Relaxed crystal structures

Ca5GeSi2 (I4/mcm), relaxed in r2SCAN:
{"group": "I4/mcm", "cell": {"a": 7.65, "c": 14.799}, "sites": [["Ca", "4c", 0, 0, 0], ["Ca", "16l", 0.1808, 0.6808, 0.1387], ["Ge", "4a", 0, 0, 0.25], ["Si", "8h", 0.3877, 0.8877, 0]]}

Y3Ge3Si2 (Fdd2), relaxed in r2SCAN:
{"group": "Fdd2", "cell": {"a": 5.721, "b": 17.129, "c": 13.647}, "sites": [["Y", "8a", 0, 0, 0], ["Y", "16b", -0.0038, 0.3315, 0.0065], ["Ge", "8a", 0, 0, 0.4408], ["Ge", "16b", 0.967, 0.3232, 0.4107], ["Si", "16b", 0.0126, 0.3365, 0.5873]]}

Ca5GeSi2 (I4/mcm), relaxed in PBEsol:
{"group": "I4/mcm", "cell": {"a": 7.568, "c": 14.638}, "sites": [["Ca", "4c", 0, 0, 0], ["Ca", "16l", 0.1789, 0.6789, 0.1402], ["Ge", "4a", 0, 0, 0.25], ["Si", "8h", 0.387, 0.887, 0]]}
